Relaxed surfaces of Fe8Al3 (R-3m)

Miller indices refer to the conventional cell with roughly a = 4.1 Å, c = 55.0 Å. A slab's termination, or an adsorbate's site, needn't be the most stable one. Unless it was free, the lattice is the bulk crystal's, which may come from another functional.

A (1 0 -1 13) slab (24 Al and 64 Fe atoms, net moment 163.4 μB), relaxed in r2SCAN with the first 34 atoms held:
88
Lattice="4.0969 0 0 -2.0484 24.0078 0 0 0 24.9142" pbc="T T F"
Fe 2.048 14.539 10.417
Al 2.048 7.013 10.532
Fe 0 23.485 10.657
Al 0 15.94 10.788
Fe 0 8.412 10.906
Al 0 0.823 11.074
Fe 2.048 17.337 11.163
Fe 2.048 9.812 11.278
Fe 2.048 2.272 11.405
Fe 0 18.74 11.533
Fe 0 11.215 11.648
Al 0 3.721 11.737
Fe 2.048 20.14 11.905
Al 2.048 12.612 12.023
Fe 2.048 5.067 12.154
Al 0 21.539 12.279
Fe 0 14.013 12.394
Fe 0 6.476 12.52
Fe 2.048 22.923 12.665
Fe 2.048 15.412 12.768
Fe 2.048 7.901 12.871
Fe 2.048 0.341 13.016
Fe 0 16.811 13.142
Al 0 9.285 13.257
Fe 0 1.749 13.382
Al 2.048 18.213 13.513
Fe 2.048 10.684 13.631
Al 2.048 3.095 13.799
Fe 0 19.61 13.888
Fe 0 12.084 14.003
Fe 0 4.544 14.13
Fe 2.048 21.012 14.258
Fe 2.048 13.487 14.373
Al 2.048 5.993 14.462
Fe 0 2.05 7.308
Fe 2.048 18.372 7.33
Fe 2.048 3.462 7.523
Fe 2.048 10.992 7.516
Al 0 4.813 7.772
Fe 0 12.373 7.804
Fe 0 19.833 7.777
Al 2.048 13.758 8.014
Fe 2.048 21.129 7.959
Fe 2.048 6.217 8.148
Al 0 22.546 8.229
Fe 0 15.168 8.363
Fe 0 7.489 8.696
Fe 2.048 23.881 8.724
Al 2.048 1.388 8.906
Fe 2.048 8.855 8.881
Fe 2.048 16.416 8.927
Fe 0 17.774 8.96
Al 0 10.284 9.196
Fe 0 2.823 9.458
Al 2.048 19.238 9.63
Fe 2.048 11.774 9.678
Fe 2.048 4.248 9.826
Fe 0 20.676 9.967
Fe 0 13.203 10.071
Fe 0 5.631 10.173
Fe 2.048 22.053 10.334
Fe 0 22.423 14.593
Al 0 14.882 14.703
Fe 0 7.324 14.953
Al 2.048 23.821 14.961
Fe 2.048 8.728 15.104
Fe 2.048 16.286 15.071
Fe 2.048 1.213 15.332
Fe 0 17.632 15.431
Fe 0 2.614 15.767
Fe 0 10.081 15.811
Fe 2.048 4.142 16.05
Al 2.048 11.585 16.004
Fe 2.048 19.083 16.054
Al 0 20.565 16.227
Fe 0 13.024 16.41
Fe 2.048 14.411 16.548
Fe 2.048 21.964 16.661
Al 0 5.26 16.782
Fe 2.048 6.818 16.756
Fe 0 23.348 16.78
Fe 0 15.666 17.09
Fe 2.048 9.397 17.345
Fe 0 0.591 17.376
Al 0 8.001 17.47
Al 2.048 16.995 17.519
Al 2.048 2.156 17.565
Fe 0 18.456 17.62

A (10-14) slab (18 Al and 48 Fe atoms, net moment 122.4 μB), relaxed in r2SCAN:
66
Lattice="4.0969 0 0 0 19.0361 0 0 0 24.7669" pbc="T T F"
Fe 0 15.159 7.436
Al 2.048 9.076 7.529
Fe 0 3.22 7.804
Al 0 12.675 7.793
Al 2.048 16.577 7.768
Fe 2.048 6.537 8.082
Fe 0 10.225 8.324
Fe 0 0.667 8.43
Fe 2.048 14.009 8.564
Fe 2.048 4.176 8.832
Fe 0 7.851 8.964
Fe 0 17.095 9.029
Fe 2.048 1.844 9.172
Fe 2.048 11.342 9.235
Fe 0 5.378 9.288
Al 2.048 18.473 9.744
Fe 0 14.775 9.777
Fe 2.048 8.853 9.948
Al 0 2.905 10.227
Fe 0 12.371 10.256
Fe 2.048 15.999 10.425
Al 2.048 6.364 10.569
Fe 0 0.402 10.769
Al 0 9.958 10.896
Al 2.048 13.539 11.099
Fe 2.048 3.96 11.209
Fe 0 7.537 11.393
Al 0 16.969 11.535
Fe 2.048 1.531 11.746
Fe 2.048 11.098 11.733
Fe 0 5.112 12.047
Fe 0 14.568 12.153
Fe 2.048 8.636 12.383
Fe 2.048 18.154 12.383
Fe 0 2.705 12.614
Fe 0 12.16 12.72
Fe 2.048 6.175 13.033
Fe 2.048 15.742 13.021
Al 0 0.304 13.232
Fe 0 9.735 13.374
Fe 2.048 13.313 13.558
Al 2.048 3.734 13.668
Al 0 7.315 13.871
Fe 0 16.871 13.998
Al 2.048 10.909 14.197
Fe 2.048 1.274 14.342
Fe 0 4.902 14.511
Al 0 14.367 14.54
Fe 2.048 8.419 14.818
Fe 0 2.497 14.99
Al 2.048 17.835 15.023
Fe 2.048 5.931 15.531
Fe 0 11.894 15.479
Fe 2.048 15.429 15.595
Fe 0 0.178 15.737
Fe 0 9.422 15.803
Fe 2.048 13.096 15.935
Fe 2.048 3.264 16.203
Fe 0 16.606 16.337
Fe 0 7.047 16.443
Fe 2.048 10.736 16.685
Al 2.048 0.695 16.999
Al 0 4.597 16.974
Fe 0 14.053 16.963
Al 2.048 8.196 17.237
Fe 0 2.113 17.331

A (0 1 -1 17) slab (30 Al and 80 Fe atoms, net moment 205 μB), relaxed in r2SCAN with the first 40 atoms held:
110
Lattice="4.0969 0 0 2.0484 27.2803 0 0 0 25.9804" pbc="T T F"
Fe 4.097 22.567 10.833
Fe 4.097 16.253 10.948
Fe 4.097 9.93 11.052
Al 4.097 3.617 11.168
Al 2.048 18.216 11.338
Fe 2.048 24.599 11.299
Fe 2.048 11.935 11.488
Fe 2.048 5.62 11.602
Fe 4.097 26.586 11.716
Fe 4.097 13.922 11.905
Al 4.097 20.305 11.866
Al 4.097 7.624 12.037
Fe 4.097 1.311 12.153
Fe 2.048 22.268 12.257
Fe 2.048 15.955 12.372
Fe 2.048 9.626 12.47
Fe 2.048 3.313 12.586
Al 4.097 24.279 12.7
Fe 4.097 17.953 12.801
Al 4.097 11.628 12.903
Fe 4.097 5.313 13.017
Fe 2.048 26.28 13.132
Fe 2.048 19.952 13.231
Fe 2.048 13.639 13.346
Fe 2.048 7.315 13.45
Al 2.048 1.003 13.566
Al 4.097 15.601 13.736
Fe 4.097 21.984 13.697
Fe 4.097 9.32 13.887
Fe 4.097 3.006 14
Fe 2.048 23.971 14.114
Fe 2.048 11.307 14.303
Al 2.048 17.69 14.264
Al 2.048 5.009 14.435
Fe 4.097 25.977 14.551
Fe 4.097 19.653 14.655
Fe 4.097 13.34 14.77
Fe 4.097 7.011 14.869
Fe 4.097 0.698 14.984
Al 2.048 21.664 15.098
Fe 4.097 19.478 7.098
Al 4.097 25.631 7.105
Fe 4.097 7.022 7.337
Al 4.097 12.947 7.317
Fe 2.048 21.117 7.537
Fe 4.097 0.176 7.657
Fe 2.048 8.603 7.774
Fe 2.048 14.778 7.834
Fe 4.097 23.23 7.937
Al 2.048 2.243 7.998
Fe 4.097 10.515 8.127
Al 4.097 16.928 8.116
Fe 4.097 4.243 8.45
Fe 2.048 25.114 8.364
Al 2.048 6.17 8.595
Fe 2.048 12.444 8.563
Fe 2.048 18.865 8.581
Fe 4.097 27.225 8.914
Al 4.097 20.896 9.021
Fe 4.097 14.6 9.089
Fe 4.097 1.934 9.324
Fe 4.097 8.299 9.279
Fe 2.048 16.514 9.505
Al 2.048 22.897 9.463
Al 2.048 10.229 9.686
Fe 2.048 3.959 9.761
Fe 4.097 24.863 9.885
Fe 4.097 18.582 9.981
Fe 4.097 5.94 10.14
Fe 4.097 12.214 10.075
Al 2.048 26.879 10.292
Fe 2.048 20.566 10.422
Al 2.048 14.201 10.485
Fe 2.048 7.89 10.597
Fe 2.048 1.624 10.759
Fe 2.048 15.293 15.105
Al 2.048 9.037 15.324
Fe 2.048 2.72 15.39
Fe 4.097 23.678 15.509
Fe 4.097 17.369 15.632
Fe 4.097 11.032 15.721
Fe 4.097 4.685 15.861
Al 2.048 25.676 15.985
Fe 2.048 19.368 16.144
Al 2.048 13.041 16.168
Fe 2.048 6.699 16.295
Fe 2.048 0.447 16.356
Fe 4.097 21.347 16.518
Al 4.097 15.038 16.606
Al 4.097 2.328 16.734
Fe 4.097 8.638 16.722
Fe 2.048 16.958 16.918
Fe 2.048 23.349 16.932
Fe 2.048 4.331 17.256
Fe 2.048 10.807 17.251
Fe 4.097 25.536 17.478
Al 4.097 6.313 17.71
Fe 4.097 12.649 17.67
Al 4.097 19.116 17.673
Fe 2.048 21.071 17.826
Fe 4.097 0.099 17.909
Fe 2.048 8.445 17.974
Fe 2.048 14.866 18.146
Fe 2.048 2.042 18.287
Al 4.097 23.127 18.264
Al 4.097 10.253 18.511
Fe 4.097 16.674 18.473
Fe 2.048 24.962 18.639
Fe 4.097 3.693 18.695
Fe 2.048 18.194 18.893

A (10-11) slab (18 Al and 48 Fe atoms, net moment 121.9 μB), relaxed in r2SCAN with the first 26 atoms held:
66
Lattice="4.0969 0 0 -2.0484 18.4768 0 0 0 24.6013" pbc="T T F"
Fe 0 16.889 10.288
Al 0 14.36 10.45
Fe 0 11.854 10.611
Fe 0 9.352 10.771
Fe 0 6.85 10.932
Al 0 4.343 11.092
Fe 0 1.815 11.255
Al 2.048 17.73 11.419
Fe 2.048 15.25 11.578
Fe 2.048 12.768 11.737
Fe 2.048 10.261 11.898
Al 2.048 7.757 12.059
Fe 2.048 5.252 12.219
Fe 2.048 2.737 12.381
Fe 2.048 0.227 12.542
Fe 0 16.194 12.702
Fe 0 13.679 12.864
Al 0 11.174 13.024
Fe 0 8.67 13.185
Fe 0 6.163 13.346
Fe 0 3.681 13.505
Al 0 1.201 13.664
Fe 2.048 17.116 13.828
Al 2.048 14.588 13.991
Fe 2.048 12.081 14.151
Fe 2.048 9.579 14.312
Fe 2.048 11.749 7.204
Fe 2.048 9.238 7.402
Al 2.048 3.979 7.616
Fe 2.048 6.48 7.608
Fe 2.048 1.418 7.859
Al 0 17.379 7.889
Fe 0 14.871 8.004
Fe 0 10.143 8.317
Al 0 7.666 8.439
Fe 0 12.484 8.362
Fe 0 5.134 8.592
Fe 0 0.133 8.883
Fe 0 2.596 8.893
Fe 2.048 13.55 9.063
Fe 2.048 16.034 9.176
Fe 2.048 8.438 9.616
Al 2.048 10.969 9.558
Fe 2.048 5.902 9.89
Fe 2.048 3.415 9.993
Al 2.048 0.922 10.224
Al 2.048 4.672 14.548
Fe 2.048 7.128 14.492
Fe 2.048 2.134 14.796
Al 0 18.051 14.876
Fe 0 15.537 15.093
Fe 0 13.009 15.338
Fe 0 10.448 15.541
Al 0 7.917 15.691
Fe 0 2.913 15.869
Fe 0 5.395 15.864
Fe 0 0.34 16.231
Fe 2.048 16.386 16.163
Fe 2.048 14 16.422
Fe 2.048 9.11 16.597
Al 2.048 11.587 16.598
Fe 2.048 6.459 16.722
Fe 2.048 3.998 16.887
Al 2.048 1.534 17.217
Fe 0 17.49 17.229
Al 0 14.883 17.445

A (01-15) slab (24 Al and 64 Fe atoms, net moment 163.7 μB), relaxed in r2SCAN with the first 32 atoms held:
88
Lattice="4.0969 0 0 2.0484 19.3639 0 0 0 27.5175" pbc="T T F"
Fe 4.097 10.444 11.366
Fe 2.048 14.802 11.521
Fe 4.097 19.146 11.672
Fe 4.097 4.147 11.83
Fe 2.048 8.491 11.981
Al 4.097 12.836 12.133
Fe 2.048 17.197 12.289
Al 2.048 2.194 12.446
Fe 4.097 6.539 12.597
Fe 2.048 10.883 12.748
Fe 4.097 15.248 12.906
Fe 4.097 0.228 13.057
Fe 2.048 4.586 13.213
Al 4.097 8.928 13.364
Fe 2.048 13.251 13.508
Al 4.097 17.693 13.69
Fe 4.097 2.628 13.827
Fe 2.048 6.973 13.979
Fe 4.097 11.319 14.13
Al 2.048 15.617 14.267
Fe 2.048 0.695 14.449
Al 4.097 5.018 14.594
Fe 2.048 9.36 14.744
Fe 4.097 13.719 14.9
Fe 2.048 18.062 15.051
Fe 2.048 3.064 15.209
Fe 4.097 7.407 15.36
Al 2.048 11.752 15.511
Fe 4.097 16.114 15.668
Al 4.097 1.111 15.824
Fe 2.048 5.456 15.976
Fe 4.097 9.8 16.127
Fe 4.097 4.389 7.155
Fe 2.049 8.995 7.356
Fe 4.097 12.93 7.375
Al 2.049 17.668 7.549
Fe 2.049 2.779 7.707
Al 4.097 7.142 7.834
Fe 2.049 11.449 7.937
Fe 4.097 0.854 8.16
Fe 4.097 15.917 8.255
Fe 2.049 5.16 8.486
Fe 4.097 9.654 8.474
Al 2.049 13.932 8.564
Fe 4.097 18.467 8.718
Al 4.097 3.162 9.222
Fe 2.049 7.588 9.211
Fe 4.097 11.929 9.471
Fe 2.049 16.269 9.52
Fe 2.049 1.344 9.745
Fe 4.097 5.642 9.811
Al 2.049 9.977 9.987
Fe 4.097 14.334 10.069
Al 2.049 18.756 10.258
Fe 2.048 3.726 10.482
Fe 4.097 8.052 10.595
Fe 2.049 12.413 10.737
Al 4.097 16.745 10.823
Fe 4.097 1.71 11.144
Al 2.049 6.109 11.206
Fe 2.048 14.187 16.226
Fe 4.097 18.535 16.421
Fe 4.096 3.492 16.572
Al 2.048 7.805 16.775
Fe 4.096 12.156 16.899
Al 2.048 16.56 17.121
Fe 2.048 1.565 17.221
Fe 4.096 5.868 17.354
Fe 2.048 10.231 17.55
Al 4.096 14.572 17.628
Fe 2.048 18.969 17.836
Al 2.048 3.985 17.867
Fe 4.096 8.309 18.098
Fe 2.048 12.664 18.137
Fe 4.096 17.078 18.443
Fe 4.096 2.037 18.572
Fe 2.048 6.235 18.869
Al 4.096 10.626 19.053
Al 2.048 0.111 19.217
Fe 2.048 14.857 19.224
Fe 4.096 4.395 19.403
Fe 2.048 8.681 19.384
Fe 4.096 13.131 19.678
Fe 2.048 17.357 19.661
Fe 2.048 2.787 19.951
Al 4.096 6.889 20.047
Fe 2.048 11.622 20.216
Al 4.096 15.633 20.391

A (01-12) slab (18 Al and 48 Fe atoms, net moment 122.2 μB), relaxed in r2SCAN:
66
Lattice="4.0969 0 0 0 18.59 0 0 0 24.3858" pbc="T T F"
Fe 2.048 5.685 7.222
Fe 2.048 8.068 7.347
Fe 0 14.545 7.308
Al 0 17.194 7.534
Fe 0 1.188 7.769
Al 2.048 10.628 7.773
Al 0 3.949 7.952
Fe 2.048 13.151 8.144
Fe 0 6.5 8.235
Fe 2.048 15.632 8.531
Fe 2.048 18.325 8.557
Fe 0 8.924 8.73
Fe 0 11.472 8.889
Fe 2.048 2.145 8.958
Fe 2.048 4.607 9.259
Al 0 13.805 9.604
Al 2.048 7.061 9.654
Fe 0 16.276 9.791
Al 0 0.228 10.008
Fe 2.048 9.556 9.977
Fe 0 2.755 10.13
Fe 2.048 12.037 10.363
Fe 0 5.264 10.523
Fe 2.048 14.51 10.755
Fe 0 7.728 10.928
Al 2.048 16.993 10.922
Fe 2.048 0.934 11.19
Al 0 10.232 11.199
Al 2.048 3.434 11.43
Fe 0 12.648 11.726
Fe 2.048 5.912 11.848
Fe 0 15.165 12.002
Fe 2.048 8.392 12.193
Fe 0 17.687 12.193
Fe 0 1.62 12.384
Fe 2.048 10.873 12.537
Fe 0 4.136 12.66
Al 2.048 13.35 12.956
Al 0 6.552 13.187
Fe 2.048 15.85 13.196
Fe 0 9.057 13.458
Al 2.048 18.381 13.464
Fe 2.048 2.274 13.631
Fe 0 11.52 13.863
Fe 2.048 4.747 14.023
Fe 0 14.029 14.256
Fe 2.048 7.229 14.409
Al 0 16.557 14.377
Fe 0 0.508 14.594
Al 2.048 9.723 14.732
Al 0 2.979 14.782
Fe 2.048 12.177 15.126
Fe 2.048 14.639 15.428
Fe 0 5.313 15.497
Fe 0 7.86 15.656
Fe 2.048 17.049 15.829
Fe 2.048 1.152 15.854
Fe 2.048 3.633 16.242
Fe 0 10.284 16.15
Al 0 12.835 16.434
Al 2.048 6.156 16.613
Fe 0 15.596 16.617
Al 0 18.18 16.852
Fe 2.048 8.716 17.038
Fe 0 2.239 17.078
Fe 2.048 11.099 17.164

A (10-17) slab (24 Al and 64 Fe atoms, net moment 162.6 μB), relaxed in r2SCAN with the first 32 atoms held:
88
Lattice="4.0969 0 0 -2.0484 20.2121 0 0 0 26.9434" pbc="T T F"
Al 0 16 11.215
Fe 0 4.186 11.333
Al 2.048 12.505 11.488
Fe 2.048 0.666 11.618
Al 0 8.969 11.779
Fe 2.048 17.306 11.925
Al 2.048 5.43 12.071
Fe 0 13.733 12.233
Al 0 1.895 12.362
Fe 2.048 10.213 12.517
Al 0 18.612 12.635
Fe 0 6.68 12.806
Fe 2.048 15.012 12.955
Fe 2.048 3.14 13.099
Fe 0 11.464 13.251
Fe 2.048 19.796 13.4
Fe 2.048 7.926 13.543
Fe 0 16.269 13.687
Fe 0 4.388 13.836
Fe 2.048 12.712 13.987
Fe 2.048 0.841 14.132
Fe 0 9.172 14.28
Al 2.048 17.453 14.452
Fe 2.048 5.639 14.57
Al 0 13.958 14.725
Fe 0 2.119 14.854
Al 2.048 10.422 15.016
Fe 0 18.759 15.162
Al 0 6.884 15.308
Fe 2.048 15.186 15.469
Al 2.048 3.348 15.599
Fe 0 11.666 15.753
Fe 2.048 5.005 7.321
Fe 0 13.547 7.504
Fe 0 1.521 7.58
Al 2.048 14.969 7.617
Fe 2.048 9.826 7.771
Fe 0 6.34 7.856
Fe 0 18.023 7.866
Fe 2.048 2.713 8.296
Al 0 11.158 8.274
Fe 2.048 19.375 8.446
Al 2.048 7.467 8.591
Al 0 3.993 8.727
Fe 2.048 12.505 8.776
Fe 0 15.658 8.765
Al 2.048 0.371 9.036
Fe 0 8.815 9.111
Al 2.048 17.113 9.308
Fe 2.048 5.2 9.607
Fe 0 1.684 9.882
Fe 0 13.486 9.879
Fe 2.048 10.049 10.085
Fe 0 18.305 10.171
Fe 0 6.502 10.322
Fe 2.048 14.786 10.335
Fe 2.048 2.939 10.675
Fe 0 11.242 10.801
Fe 2.048 19.592 10.925
Fe 2.048 7.747 11.062
Al 2.048 20.091 15.849
Fe 2.048 8.104 16.016
Fe 0 16.481 16.149
Fe 0 4.615 16.275
Fe 2.048 12.919 16.467
Fe 2.048 1.078 16.744
Fe 0 9.346 16.7
Fe 2.048 17.768 16.91
Fe 2.048 5.808 17.009
Fe 0 2.372 17.205
Fe 0 14.233 17.194
Fe 2.048 10.634 17.673
Al 0 18.982 17.768
Fe 0 7.04 17.984
Al 2.048 15.464 18.072
Al 0 11.978 18.214
Fe 0 0.206 18.314
Fe 2.048 3.348 18.307
Al 2.048 8.314 18.521
Fe 0 16.711 18.585
Al 0 4.684 18.789
Fe 2.048 13.102 18.924
Fe 0 9.638 19.013
Fe 2.048 18.041 19.205
Fe 2.048 5.961 19.336
Al 2.048 0.895 19.465
Fe 0 14.4 19.489
Fe 0 2.31 19.587
